Relaxed point defects in InGa7Mg4Te16 (P-4)

Each is one defect in a periodic cell, named by the atoms that it adds and removes. Nearby atoms may have rearranged, and its site needn't be the most stable one. Unless it was free, the lattice is the bulk crystal's, which may come from another functional.

One interstitial In atom (Ga14In3Mg8Te32, charge +1), loosely relaxed in r2SCAN:
57
Lattice="8.518 8.518 0 -8.518 8.518 0 0 0 12.6505" pbc="T T T"
Ga 4.239 8.517 0.015
Ga 4.215 12.788 0.019
Ga -4.285 8.542 0.082
In 8.51 8.523 0.054
Te 2.036 4.28 1.311
Te -2.1 4.435 1.506
Te 2.102 12.651 1.627
Te -2.127 12.963 1.576
Te -2.228 8.288 1.708
Te 6.248 8.307 1.704
Te 2.198 8.757 1.673
Te -6.311 8.81 1.761
Mg -1.985 10.653 3.1
Mg 6.246 10.684 3.089
Mg -6.36 6.425 3.227
Mg 2.152 6.47 3.218
In 2.149 3.687 4.263
Te -4.025 6.29 4.759
Te -0.206 6.391 4.796
Te 4.518 6.391 4.773
Te 0.249 10.609 4.777
Te 4.043 10.624 4.791
Te -0.168 14.832 4.797
Te -0.12 2.02 4.911
Te -4.119 10.518 4.921
Ga -4.195 8.32 6.436
Ga -0.002 8.505 6.392
Ga 4.296 8.504 6.371
Ga 0.025 12.709 6.379
Ga 4.202 12.727 6.366
Ga -4.14 12.807 6.425
Ga -0.161 4.28 6.46
Ga -0.026 16.857 6.469
Te 2.121 4.372 7.872
Te 2.15 8.309 7.945
Te -2.263 4.054 8.035
Te -6.362 8.3 7.958
Te -2.118 8.666 8.01
Te 6.381 8.659 8.02
Te -2.077 12.575 8.017
Te 2.12 12.931 7.968
Mg -6.33 10.63 9.497
Mg 2.161 10.617 9.509
Mg -2.213 6.378 9.551
Mg -2.105 14.881 9.571
Te 0.224 6.329 10.829
Te -0.215 2.13 10.882
Te -0.187 10.746 10.992
Te 0.267 14.83 10.998
Te -4.487 6.428 11.139
Te 4.078 6.403 11.059
Te -4.029 10.61 11.075
Te 4.458 10.651 11.089
Ga -0.108 4.253 12.394
In -0.025 8.48 12.628
Ga -4.2 12.774 12.583
Ga 0.018 12.789 12.636

Te in place of one Mg atom (Ga14In2Mg7Te33, charge +2), relaxed in r2SCAN:
56
Lattice="8.518 8.518 0 -8.518 8.518 0 0 0 12.6505" pbc="T T T"
Ga -4.262 4.275 0.009
In -0.014 16.948 0.018
Ga 4.282 4.343 0.06
Ga -4.235 8.448 0.089
In -0.01 8.514 0.054
Ga 4.261 8.518 0.058
Te 2.096 4.054 1.537
Te -2.103 4.419 1.554
Te 2.124 12.599 1.577
Te -2.107 12.954 1.611
Te 6.294 8.332 1.714
Te 2.23 8.722 1.711
Te -6.307 8.75 1.674
Te -2.231 8.314 1.758
Mg -2.099 2.158 3.224
Mg -6.372 6.378 3.168
Mg 2.145 6.351 3.164
Mg -2.202 10.675 3.249
Te -4.04 6.382 4.701
Te -0.198 6.391 4.701
Te 4.475 6.359 4.702
Te 0.188 10.648 4.688
Te 4.062 10.654 4.708
Te -0.201 14.891 4.699
Te 0.234 2.131 4.785
Te -4.522 10.653 4.835
Ga -0.079 4.294 6.311
Ga 4.256 4.295 6.346
Ga -4.262 8.468 6.33
Ga -0.053 8.53 6.271
Ga 4.262 8.512 6.257
Ga 8.451 8.473 6.302
Ga -0.058 12.758 6.277
Ga 4.249 12.777 6.268
Te 2.108 8.349 7.839
Te 2.103 12.949 7.846
Te -2.19 4.08 7.9
Te 2.068 4.76 7.899
Te -6.45 8.012 7.894
Te -2.148 8.682 7.912
Te 6.344 8.67 7.899
Te -2.153 12.58 7.919
Mg -2.139 6.377 9.472
Te -6.295 10.66 9.52
Mg 2.196 10.653 9.463
Mg -2.133 14.884 9.474
Te -0.342 2.217 10.911
Te 0.24 6.345 10.929
Te 0.244 14.785 10.934
Te -0.176 10.73 10.986
Te -4.424 6.405 11.08
Te 4.102 6.417 11.088
Te 4.536 10.639 11.084
Te -3.837 10.647 11.186
Ga -0.003 4.35 12.599
Ga 0.004 12.781 12.64

Te in place of one Mg atom (Ga14In2Mg7Te33, charge +1, atomic moments summing to 0.6 μB), loosely relaxed in r2SCAN:
56
Lattice="8.518 8.518 0 -8.518 8.518 0 0 0 12.6505" pbc="T T T"
In 0.023 8.532 0.017
In 0.05 16.97 0.005
Ga -4.186 12.789 0.149
Ga -4.165 8.32 0.218
Te 2.082 4.064 1.574
Te -2.135 4.416 1.576
Te 6.314 8.318 1.646
Te 2.129 12.572 1.559
Te -6.28 8.684 1.729
Te 2.28 8.702 1.661
Te -2.036 12.975 1.666
Te -2.107 8.267 1.833
Mg 2.125 6.369 3.173
Mg 6.324 10.64 3.17
Mg -2.159 10.67 3.249
Mg 2.098 14.833 3.196
Te 0.16 2.085 4.636
Te -0.249 6.464 4.642
Te -4.078 6.385 4.688
Te 4.449 6.392 4.705
Te 4.019 10.646 4.73
Te 0.184 10.65 4.745
Te -0.246 14.864 4.709
Te -4.51 10.656 4.755
Ga -0.152 4.259 6.123
Ga 4.184 4.287 6.296
Ga -4.319 8.493 6.299
Ga -0.058 8.529 6.321
Ga 4.218 8.514 6.305
Ga 8.457 8.49 6.258
Ga -0.096 12.762 6.326
Ga 4.203 12.792 6.268
Te 1.918 4.647 7.673
Te -2.194 4.079 7.826
Te -6.475 8.27 7.863
Te 2.094 8.415 7.911
Te -2.2 8.675 7.902
Te 6.351 8.665 7.884
Te -2.239 12.563 7.913
Te 2.084 13.037 7.86
Mg -2.135 6.356 9.444
Mg 2.247 10.736 9.447
Mg -2.144 14.872 9.458
Te 2.409 2.556 9.856
Te -0.232 2.248 10.932
Te 0.242 6.331 10.924
Te 0.248 14.803 10.916
Te 4.585 10.605 11.047
Te -0.12 10.75 10.953
Te 4.101 6.297 11.09
Te -4.399 6.367 11.107
Te -3.759 10.511 11.432
Ga -0.02 4.353 12.628
Ga 4.284 8.453 12.634
Ga 4.27 12.732 12.645
Ga 0.02 12.787 12.618

Te in place of one Ga atom (Ga13In2Mg8Te33, charge +1), relaxed in r2SCAN:
56
Lattice="8.518 8.518 0 -8.518 8.518 0 0 0 12.6505" pbc="T T T"
Ga 4.249 4.259 0.003
In -8.498 8.528 0.044
Ga -4.238 8.499 0.058
Ga 4.264 8.528 0.062
Te -2.12 4.443 1.548
Te 2.086 12.593 1.549
Te 2.084 4.08 1.55
Te -2.125 12.949 1.562
Te -2.161 8.295 1.656
Te 6.302 8.337 1.729
Te -6.27 8.687 1.742
Te 2.192 8.746 1.671
Mg 2.034 6.388 3.099
Mg -2.092 10.641 3.13
Mg -2.131 2.185 3.182
Mg 2.096 14.833 3.209
Te 4.422 6.645 4.51
Te -4.542 10.36 4.521
Te 0.195 2.14 4.744
Te -4.051 6.298 4.676
Te 4.053 10.699 4.709
Te -0.207 6.397 4.759
Te 0.174 10.681 4.768
Te -0.216 14.866 4.806
Ga -4.237 4.246 6.313
Ga -0.079 4.262 6.313
Ga -4.294 8.375 6.271
Ga -0.04 8.542 6.327
Ga 8.474 8.521 6.333
Ga 4.204 8.603 6.288
Te -4.177 12.735 6.254
Ga 0.074 12.774 6.422
Te -2.148 4.056 7.937
Te -6.412 8.35 7.888
Te 2.105 8.357 7.892
Te -2.21 8.667 7.876
Te 6.322 8.668 7.892
Te 2.224 12.976 7.95
Te 2.061 4.476 7.992
Te -1.894 12.52 8.23
Mg -2.165 6.376 9.481
Mg -6.329 10.601 9.531
Mg 2.217 10.659 9.479
Mg 6.401 6.439 9.562
Te 0.24 6.275 10.881
Te -0.172 10.776 10.902
Te -0.188 2.202 10.955
Te 0.272 14.859 10.963
Te -4.439 6.406 11.093
Te 4.088 6.415 11.109
Te -4.032 10.623 11.099
Te 4.491 10.625 11.089
Ga -0.018 4.262 12.578
In 0.022 8.531 12.567
Ga -0.01 12.808 12.588
Ga 4.248 12.774 12.647

Mg in place of one Te atom (Ga14In2Mg9Te31, charge +2), loosely relaxed in r2SCAN:
56
Lattice="8.518 8.518 0 -8.518 8.518 0 0 0 12.6505" pbc="T T T"
Ga -0.002 4.302 0.117
Ga -4.234 8.513 0.069
Ga -4.268 12.665 0.086
Ga 4.228 12.748 0.054
Ga 4.158 8.628 0.155
Te -2.16 4.462 1.635
Te -2.116 8.272 1.554
Te 2.001 8.659 1.615
Te 2.089 12.582 1.615
Te -2.135 12.921 1.612
Te 2.103 4.129 1.662
Te 6.25 8.333 1.707
Te -6.317 8.748 1.673
Mg -2.122 10.579 3.131
Mg -6.367 6.392 3.168
Mg 6.374 10.651 3.226
Mg 2.197 6.444 3.263
Te -4.041 6.405 4.718
Te 0.183 10.647 4.734
Te -4.464 10.708 4.737
Te -0.169 14.908 4.748
Te 0.195 2.127 4.765
Te -0.171 6.394 4.766
Te 4.518 6.407 4.787
Te 4.028 10.6 4.764
Ga -0.109 4.255 6.308
Ga -4.332 8.541 6.291
Ga -0.104 8.541 6.299
Ga 8.501 8.5 6.345
Ga -4.2 12.808 6.334
Ga -0.022 12.778 6.327
Ga 4.18 12.786 6.275
Ga 4.322 8.51 6.37
Te -2.209 4.019 7.907
Te 2.055 4.385 7.93
Te -6.41 8.36 7.935
Te 2.062 8.497 7.928
Te -2.193 8.743 7.921
Te -2.148 12.562 7.947
Te 2.106 12.993 7.901
Te 6.396 8.692 7.988
Mg -2.58 6.378 9.199
Mg -2.151 14.864 9.468
Mg -6.36 10.619 9.565
Mg 2.132 10.789 9.59
Mg 1.672 6.466 9.888
Te -0.213 2.38 10.985
Te -0.198 10.582 11.009
Te 0.168 14.769 10.99
Te -4.039 10.627 11.084
Te 4.472 10.636 11.105
Te -4.469 6.375 11.152
Te 4.113 6.392 11.218
In 0.045 7.909 12.275
In 8.474 8.544 12.643
Ga -0.027 12.661 12.635

Mg in place of one Te atom (Ga14In2Mg9Te31, charge +4), loosely relaxed in r2SCAN:
56
Lattice="8.518 8.518 0 -8.518 8.518 0 0 0 12.6505" pbc="T T T"
In -0.032 0.139 0.001
Ga -0.028 12.631 0.01
Ga 4.161 8.682 0.202
Ga -4.316 12.618 0.169
Te -2.132 4.921 1.326
Te -2.168 7.737 1.401
Te 2.003 4.146 1.644
Te 2.113 12.593 1.61
Te 6.27 8.521 1.75
Te -6.286 8.736 1.692
Te 2.011 8.669 1.691
Te -2.14 12.808 1.652
Mg 2.12 14.904 3.225
Mg 2.203 6.404 3.307
Mg -2.196 2.215 3.429
Mg -2.167 10.696 3.45
Te 0.194 2.139 4.76
Te -4.071 6.39 4.78
Te -0.179 6.382 4.796
Te 4.539 6.397 4.778
Te 0.211 10.631 4.78
Te 3.958 10.631 4.799
Te -4.555 10.682 4.774
Te -0.201 14.905 4.771
Ga -0.114 4.246 6.327
Ga -4.366 8.528 6.347
Ga -0.116 8.515 6.335
Ga -4.184 12.811 6.336
Ga 4.335 8.497 6.357
Ga 8.48 8.5 6.36
Ga -0.032 12.795 6.369
Ga 4.151 12.782 6.354
Te -2.205 3.988 7.928
Te 2.097 4.3 7.898
Te 2.087 8.486 7.922
Te -2.204 8.772 7.94
Te -6.454 8.332 7.966
Te 6.38 8.7 7.997
Te -2.155 12.56 7.971
Te 2.07 12.988 7.965
Mg -2.656 6.375 9.09
Mg 6.357 6.357 9.471
Mg -6.334 10.577 9.604
Mg 2.162 10.755 9.605
Mg 1.948 6.372 9.712
Te -4.695 6.382 10.921
Te -0.161 2.53 11.012
Te -0.175 10.482 11.044
Te -3.992 10.582 11.146
Te 4.52 10.664 11.124
Te 0.094 14.789 11.073
Te 4.17 6.389 11.321
In 0.23 7.862 12.291
Ga 0.242 4.788 12.421
Ga 4.08 12.865 12.54
Ga -4.394 8.376 12.583

Mg in place of one Te atom (Ga14In2Mg9Te31, charge +1, atomic moments summing to 0.6 μB), relaxed in r2SCAN:
56
Lattice="8.518 8.518 0 -8.518 8.518 0 0 0 12.6505" pbc="T T T"
In -0.041 0.045 0.004
Ga -4.227 8.489 0.07
Ga 4.162 8.598 0.138
Ga -4.318 12.65 0.14
Ga 4.259 12.724 0.099
Te -2.054 8.262 1.478
Te 1.974 8.625 1.548
Te 2.074 12.559 1.607
Te -2.14 12.908 1.613
Te 2.082 4.056 1.703
Te -2.17 4.412 1.671
Te 6.241 8.304 1.712
Te -6.301 8.701 1.69
Mg -2.116 10.546 3.099
Mg 2.181 6.401 3.198
Mg 6.368 10.636 3.214
Mg 2.158 14.87 3.175
Te -4.028 6.413 4.724
Te 0.178 10.64 4.732
Te -4.446 10.691 4.745
Te 0.192 2.123 4.769
Te -0.156 6.389 4.774
Te 4.489 6.41 4.765
Te 4.038 10.617 4.768
Te -0.164 14.915 4.761
Ga -0.093 4.252 6.323
Ga 4.297 4.299 6.328
Ga -4.324 8.537 6.308
Ga -0.087 8.536 6.312
Ga -0.033 12.774 6.328
Ga 4.199 12.8 6.288
Ga 4.315 8.514 6.352
Ga 8.506 8.509 6.367
Te -2.194 4.044 7.928
Te -6.404 8.359 7.948
Te 2.081 8.499 7.927
Te -2.18 8.733 7.933
Te -2.166 12.579 7.942
Te 2.106 12.998 7.89
Te 2.054 4.387 7.955
Te 6.38 8.69 7.986
Mg -2.447 6.39 9.304
Mg -2.151 14.872 9.495
Mg -6.412 10.605 9.602
Mg 2.125 10.801 9.592
Mg 1.608 6.502 9.929
Te -0.229 2.333 11.024
Te -0.234 10.707 10.958
Te 0.181 14.803 10.997
Te -4.076 10.622 11.104
Te 4.458 10.626 11.107
Te -4.441 6.343 11.158
Te 4.096 6.361 11.217
In 0.068 7.977 12.097
Ga 0.011 4.528 12.642
Ga -0.035 12.705 12.632

Ga in place of one Te atom (Ga15In2Mg8Te31, charge +1), loosely relaxed in r2SCAN:
56
Lattice="8.518 8.518 0 -8.518 8.518 0 0 0 12.6505" pbc="T T T"
Ga -4.269 8.556 0.045
Ga -4.263 12.74 0.011
Ga 0 12.731 0.02
In -0.007 0.033 0.053
In -0.027 8.563 0.094
Te 2.29 12.634 1.533
Te 2.118 4.093 1.606
Te -2.19 4.373 1.554
Te -2.124 12.947 1.605
Te 6.219 8.378 1.678
Te -6.29 8.708 1.732
Te 2.371 8.673 1.651
Te -2.262 8.322 1.752
Mg 4.643 10.673 2.162
Mg -6.283 6.363 3.235
Mg 2.23 6.355 3.246
Mg -2.176 10.676 3.254
Te 0.296 10.645 4.647
Te -0.143 6.447 4.693
Te -0.139 14.838 4.689
Te -3.975 6.392 4.774
Te 4.543 6.364 4.775
Te -4.557 10.66 4.76
Te 4.951 10.649 4.999
Ga -0.817 2.131 5.467
Ga -0.06 4.334 6.275
Ga -4.289 8.532 6.34
Ga 0.02 8.555 6.263
Ga 0.018 12.733 6.266
Ga -0.064 16.958 6.26
Ga 4.228 4.245 6.356
Ga -4.173 4.382 6.468
Ga 4.351 8.385 6.469
Te 2.081 4.464 7.894
Te -6.444 8.339 7.886
Te 2.125 8.38 7.882
Te -2.103 8.735 7.861
Te -2.107 12.538 7.861
Te 2.125 12.936 7.878
Te -2.109 4.213 8.086
Te 6.425 8.54 8.09
Mg -6.35 10.664 9.442
Mg 2.177 10.664 9.474
Mg -2.048 6.54 9.558
Mg -2.041 14.721 9.562
Te -0.154 2.229 10.977
Te 4.085 6.272 10.98
Te -4.433 6.527 10.986
Te 4.503 10.629 10.99
Te -0.168 10.731 10.996
Te 0.278 6.345 11.059
Te -4.043 10.635 11.063
Te 0.295 14.791 11.063
Ga -4.18 4.378 12.464
Ga 4.329 8.389 12.504
Ga 0 4.247 12.649

Ga in place of one Te atom (Ga15In2Mg8Te31, charge +3), loosely relaxed in r2SCAN:
56
Lattice="8.518 8.518 0 -8.518 8.518 0 0 0 12.6505" pbc="T T T"
Ga -4.237 8.548 0.022
Ga -4.238 12.745 0.006
Ga 0.022 12.731 0.003
In -0.01 0.041 0.067
In -0.005 8.565 0.053
Te -2.2 4.39 1.536
Te 2.292 12.628 1.518
Te 2.131 4.061 1.571
Te 2.367 8.679 1.63
Te -2.094 12.971 1.593
Te -2.225 8.299 1.722
Te 6.206 8.379 1.669
Te -6.259 8.732 1.696
Mg 4.656 10.682 2.122
Mg 2.248 6.329 3.163
Mg -6.265 6.39 3.159
Mg -2.164 10.671 3.183
Te 0.31 10.653 4.612
Te -3.967 6.399 4.72
Te -0.135 6.385 4.667
Te 4.55 6.352 4.722
Te -4.547 10.659 4.724
Te -0.133 14.906 4.665
Te 4.722 10.645 5.01
Ga -1.18 2.123 5.974
Ga 0.008 8.571 6.244
Ga 0.01 12.73 6.249
Ga -4.228 8.538 6.273
Ga -4.225 12.753 6.292
Ga -4.303 4.42 6.393
Ga 4.22 8.338 6.398
Ga 0.057 4.599 6.53
Ga 0.051 16.703 6.521
Te -2.095 8.711 7.848
Te 2.193 4.409 7.947
Te 2.072 8.344 7.896
Te -6.334 8.393 7.939
Te -2.094 12.558 7.852
Te 2.08 12.975 7.895
Te -2.135 4.179 7.987
Te 6.388 8.562 8.003
Mg 2.148 10.666 9.47
Mg -2.003 6.555 9.606
Mg -6.34 10.663 9.618
Mg -1.999 14.694 9.624
Te -4.419 6.516 10.947
Te -0.212 2.219 10.967
Te 0.321 6.318 11.043
Te 4.099 6.281 10.955
Te 4.481 10.631 10.957
Te -0.185 10.742 10.972
Te -3.978 10.64 11.061
Te 0.337 14.813 11.064
Ga -4.183 4.376 12.447
Ga 4.326 8.397 12.489
Ga -0.007 4.234 12.646

Ga in place of one Te atom (Ga15In2Mg8Te31, charge -1), loosely relaxed in r2SCAN:
56
Lattice="8.518 8.518 0 -8.518 8.518 0 0 0 12.6505" pbc="T T T"
Ga -4.308 8.503 0.038
Ga 4.238 8.539 0.031
In -0.057 8.533 0.077
Te -2.111 4.453 1.537
Te 2.078 4.12 1.551
Te 2.104 12.605 1.572
Te -2.173 12.933 1.598
Te 6.289 8.311 1.677
Te -6.359 8.686 1.681
Te 2.212 8.72 1.714
Te -2.314 8.335 1.752
Mg -1.651 2.152 3.036
Mg 2.12 6.378 3.223
Mg -2.489 10.682 3.243
Mg 2.118 14.865 3.222
Te -0.018 10.645 4.63
Te 4.442 10.658 4.646
Te 4.472 6.332 4.73
Te -4.059 6.411 4.746
Ga 0.399 2.124 4.773
Te -0.162 6.359 4.788
Te -0.158 14.914 4.793
Te -4.928 10.652 4.891
Ga -0.042 8.527 6.243
Ga 0.159 4.097 6.31
Ga -4.176 4.231 6.288
Ga 4.356 8.536 6.261
Ga -8.358 8.662 6.3
Ga -0.049 12.751 6.255
Ga 4.13 4.317 6.432
Ga -4.386 8.452 6.434
Te 2.145 8.43 7.774
Te 2.134 12.874 7.786
Te -2.11 4.1 7.91
Te 6.42 8.648 7.903
Te -2.159 8.707 7.874
Te -2.173 12.557 7.873
Te 2.149 4.564 8.119
Te -6.378 8.224 8.125
Mg -2.163 6.389 9.441
Mg 6.349 6.352 9.433
Mg -6.311 10.66 9.47
Mg 2.174 10.653 9.455
Te -0.172 2.229 10.937
Te 0.201 6.373 10.948
Te 0.203 14.757 10.928
Te -0.18 10.72 10.976
Te -4.431 6.382 11.09
Te 4.087 6.424 11.086
Te -4.048 10.632 11.104
Te 4.475 10.633 11.056
Ga -0.015 4.297 12.563
Ga 4.23 4.278 12.645
In 8.481 8.483 12.596
Ga -0.029 12.755 12.638
Ga 4.246 12.759 12.643

Ga in place of one Te atom (Ga15In2Mg8Te31, charge -3), loosely relaxed in r2SCAN:
56
Lattice="8.518 8.518 0 -8.518 8.518 0 0 0 12.6505" pbc="T T T"
Ga -4.181 8.493 0.007
Ga -4.298 12.735 0.119
Ga 4.086 8.598 0.153
Te -1.973 4.418 1.498
Te 2.198 12.654 1.465
Te -6.305 8.614 1.614
Te -2.05 12.976 1.601
Te 2.125 3.989 1.736
Te 6.221 8.343 1.731
Te -2.176 8.359 1.678
Te 2.041 8.754 1.791
Mg -2.14 2.21 3.149
Mg 2.118 6.36 3.167
Mg -2.118 10.678 3.151
Mg 2.131 14.842 3.176
Te -4.053 6.358 4.718
Te 4.422 6.375 4.749
Te -4.443 10.628 4.713
Te 0.164 10.741 4.748
Te 4.069 10.667 4.745
Te 0.135 2.096 4.766
Te -0.176 6.373 4.764
Te -0.185 14.883 4.754
Ga -0.031 4.24 6.316
Ga 4.207 4.229 6.313
Ga -4.249 8.5 6.302
Ga 4.235 8.523 6.327
Ga 0.002 8.555 6.261
Ga 4.244 12.786 6.338
Ga -0.022 17.011 6.336
Ga -0.036 12.801 6.372
Te -2.163 4.091 7.941
Te 2.103 4.413 7.942
Te -6.368 8.35 7.911
Te 2.102 8.373 7.927
Te -2.132 8.729 7.893
Te -2.222 12.638 7.945
Te 2.129 12.954 7.944
Te 6.329 8.656 7.956
Mg -1.767 6.439 9.392
Mg -6.396 10.615 9.529
Mg 2.102 10.67 9.543
Mg 6.041 6.381 9.552
Ga 0.752 6.161 10.512
Te -0.001 14.812 10.919
Te -0.214 2.178 10.969
Te -4.133 6.427 10.993
Te -0.229 10.698 10.996
Te -4.108 10.645 11.115
Te 4.412 10.605 11.102
Te 3.638 6.409 11.23
Ga 0.278 4.487 12.419
In 0.036 8.094 12.399
Ga -4.101 4.3 12.586
In 8.439 8.509 12.646
Ga 0.012 12.737 12.576

Ga in place of one Te atom (Ga15In2Mg8Te31, charge +2, atomic moments summing to 0.6 μB), loosely relaxed in r2SCAN:
56
Lattice="8.518 8.518 0 -8.518 8.518 0 0 0 12.6505" pbc="T T T"
Ga -4.263 8.549 0.049
Ga -4.257 12.749 0.013
Ga -0.001 12.73 0.016
In -0.015 0.03 0.056
In -0.03 8.565 0.08
Te -2.199 4.379 1.549
Te 2.284 12.633 1.526
Te 2.117 4.081 1.593
Te 2.357 8.678 1.648
Te -2.117 12.959 1.606
Te 6.21 8.379 1.678
Te -6.292 8.718 1.723
Te -2.252 8.313 1.751
Mg 4.627 10.676 2.142
Mg 2.229 6.345 3.214
Mg -6.285 6.372 3.207
Mg -2.182 10.676 3.236
Te 0.298 10.648 4.636
Te -3.975 6.392 4.748
Te -0.149 6.418 4.685
Te 4.548 6.361 4.742
Te -0.144 14.867 4.686
Te -4.568 10.656 4.753
Te 4.91 10.647 4.988
Ga -0.873 2.128 5.585
Ga -4.256 8.527 6.316
Ga 0.018 8.556 6.26
Ga 0.014 12.733 6.267
Ga -4.259 12.768 6.321
Ga -4.19 4.387 6.436
Ga -0.028 4.405 6.366
Ga 4.331 8.375 6.431
Ga -0.029 16.886 6.358
Te 2.117 4.437 7.9
Te -6.405 8.361 7.9
Te 2.124 8.367 7.87
Te -2.095 8.731 7.861
Te -2.106 12.542 7.86
Te 2.125 12.948 7.869
Te -2.112 4.202 8.065
Te 6.415 8.548 8.067
Mg -6.343 10.664 9.534
Mg 2.17 10.663 9.482
Mg -2.033 6.546 9.578
Mg -2.031 14.714 9.587
Te -0.181 2.224 10.977
Te 4.08 6.278 10.971
Te -4.435 6.529 10.973
Te 4.494 10.628 10.987
Te -0.174 10.735 10.985
Te 0.296 6.339 11.055
Te -4.018 10.635 11.077
Te 0.31 14.794 11.061
Ga -4.187 4.381 12.458
Ga 4.317 8.391 12.508
Ga -0.008 4.246 12.649

Ga in place of one Te atom (Ga15In2Mg8Te31, charge -2, atomic moments summing to 0.6 μB), loosely relaxed in r2SCAN:
56
Lattice="8.518 8.518 0 -8.518 8.518 0 0 0 12.6505" pbc="T T T"
Ga -4.202 8.504 0.019
Ga 4.187 4.206 0.117
Ga 4.048 8.618 0.152
Te -1.985 4.424 1.496
Te 2.184 12.657 1.456
Te -6.328 8.617 1.612
Te -2.088 12.984 1.565
Te 6.181 8.341 1.706
Te -2.206 8.35 1.692
Te 2.142 3.979 1.759
Te 2.024 8.765 1.793
Mg -2.141 2.205 3.144
Mg -2.119 10.685 3.143
Mg 2.145 6.37 3.172
Mg 2.159 14.844 3.18
Te -4.026 6.357 4.729
Te 4.448 6.379 4.747
Te -4.43 10.618 4.724
Te 0.182 10.722 4.736
Te 0.154 2.109 4.754
Te -0.169 6.376 4.754
Te 4.084 10.682 4.758
Te -0.167 14.89 4.753
Ga -0.032 4.245 6.325
Ga 4.209 4.232 6.31
Ga -4.25 8.494 6.308
Ga 0.008 8.55 6.27
Ga 4.248 8.527 6.317
Ga 8.501 8.5 6.337
Ga -4.278 4.278 6.357
Ga -0.037 12.793 6.368
Te -2.147 4.104 7.95
Te 2.104 4.411 7.933
Te -6.373 8.341 7.908
Te 2.118 8.378 7.905
Te -2.114 8.733 7.887
Te 6.341 8.67 7.944
Te -2.215 12.626 7.936
Te 2.115 12.963 7.943
Mg -1.739 6.454 9.408
Mg 6.069 6.381 9.527
Mg -6.41 10.614 9.525
Mg 2.092 10.671 9.531
Ga 0.764 6.12 10.593
Te 0.015 14.809 10.909
Te -0.223 2.175 10.977
Te -4.112 6.429 10.999
Te -0.233 10.69 10.993
Te 4.415 10.603 11.08
Te -4.106 10.654 11.1
Te 3.645 6.407 11.215
In -0.004 8.11 12.422
Ga 0.274 4.436 12.459
Ga -4.115 4.293 12.593
In 8.418 8.496 12.642
Ga -0.003 12.737 12.56

In in place of one Te atom (Ga14In3Mg8Te31, charge +1), relaxed in r2SCAN:
56
Lattice="8.518 8.518 0 -8.518 8.518 0 0 0 12.6505" pbc="T T T"
In -0.089 7.747 0.049
Ga -4.266 8.523 0.023
Ga 4.236 12.766 0.025
Ga 4.121 4.187 0.075
Ga 4.085 8.598 0.071
Ga -0.068 4.792 0.208
Te 2.066 12.604 1.547
Te -2.188 12.943 1.536
Te 6.203 8.309 1.607
Te -6.367 8.723 1.602
Te 2.05 4.116 1.721
Te -2.279 4.427 1.73
Te 2.051 8.681 1.711
Te -2.331 8.304 1.756
Mg -6.328 6.389 3.144
Mg 6.369 10.593 3.184
Mg -2.126 10.673 3.157
Mg 2.27 6.409 3.281
Te 0.207 2.078 4.707
Te -0.13 6.392 4.727
Te 0.212 10.675 4.706
Te -4.031 6.389 4.766
Te 4.605 6.389 4.751
Te -4.427 10.635 4.75
Te 4.076 10.626 4.766
Te -0.108 14.908 4.755
Ga -0.064 4.222 6.247
Ga -0.059 8.549 6.264
Ga 4.383 8.511 6.318
Ga -4.132 12.763 6.276
Ga 0.029 12.781 6.337
Ga 4.229 12.781 6.333
Ga -8.491 8.499 6.356
Ga -4.286 8.504 6.359
Te 2.153 4.313 7.78
Te 2.147 8.494 7.818
Te -2.129 4.029 7.898
Te -2.12 8.701 7.93
Te -2.107 12.558 7.935
Te 2.126 12.962 7.947
Te -6.402 8.365 7.983
Te 6.424 8.676 7.983
Mg -1.974 6.352 9.388
Mg 6.292 6.335 9.482
Mg 2.074 2.155 9.582
Mg 2.066 10.702 9.59
In 1.152 6.387 9.714
Te 0.137 14.772 10.96
Te -0.209 2.656 11.102
Te -4.207 6.383 11.069
Te 3.889 6.385 11.11
Te -0.216 10.362 11.111
Te 4.433 10.635 11.07
Te -4.09 10.659 11.073
In -0.096 0.133 12.558
Ga -0.071 12.616 12.589

In in place of one Te atom (Ga14In3Mg8Te31, charge +3), loosely relaxed in r2SCAN:
56
Lattice="8.518 8.518 0 -8.518 8.518 0 0 0 12.6505" pbc="T T T"
Ga -4.273 8.495 0.012
In -0.043 8.512 0.009
Te -2.164 12.834 1.517
Te 2.075 4.027 1.556
Te -2.141 4.448 1.566
Te 6.264 8.417 1.648
Te 2.1 12.58 1.564
Te -2.259 8.269 1.695
Te -6.305 8.717 1.692
Te 2.207 8.738 1.72
Mg 2.09 6.338 3.024
Mg 2.104 14.873 3.114
Mg -2.091 2.217 3.209
Mg -2.082 10.577 3.191
In 5.364 6.282 3.607
Te 0.243 2.149 4.707
Te -4.064 6.38 4.659
Te -4.441 10.575 4.698
Te 0.25 10.629 4.704
Te 4.079 10.727 4.732
Te -0.264 14.899 4.74
Te -0.051 6.39 4.775
Ga 0.013 0.062 6.295
Ga -0.022 4.241 6.327
Ga -4.266 4.364 6.325
Ga -4.257 8.424 6.314
Ga 0 8.541 6.327
Ga 0.016 12.712 6.298
Ga 4.261 9.135 6.723
Ga -4.278 12.205 6.658
Te -2.161 4.094 7.902
Te 2.138 4.463 7.927
Te -6.408 8.342 7.883
Te -2.144 8.675 7.898
Te -2.095 12.612 7.925
Te 2.106 12.983 7.887
Te 2.136 8.365 7.967
Te 6.455 8.675 7.966
Mg 2.1 2.117 9.518
Mg -2.155 6.381 9.511
Mg 6.327 6.366 9.568
Mg 2.098 10.722 9.551
Te 0.228 6.305 10.941
Te 0.242 14.82 10.902
Te -0.267 2.206 10.957
Te -4.084 10.605 11.04
Te -0.27 10.757 10.984
Te -4.466 6.384 11.071
Te 4.035 6.385 11.102
Te 4.436 10.634 11.063
Ga 4.169 4.206 12.6
Ga -0.051 4.262 12.588
In -8.469 8.491 12.615
Ga 4.175 8.528 12.649
Ga 0.054 12.817 12.578
Ga 4.253 12.776 12.642
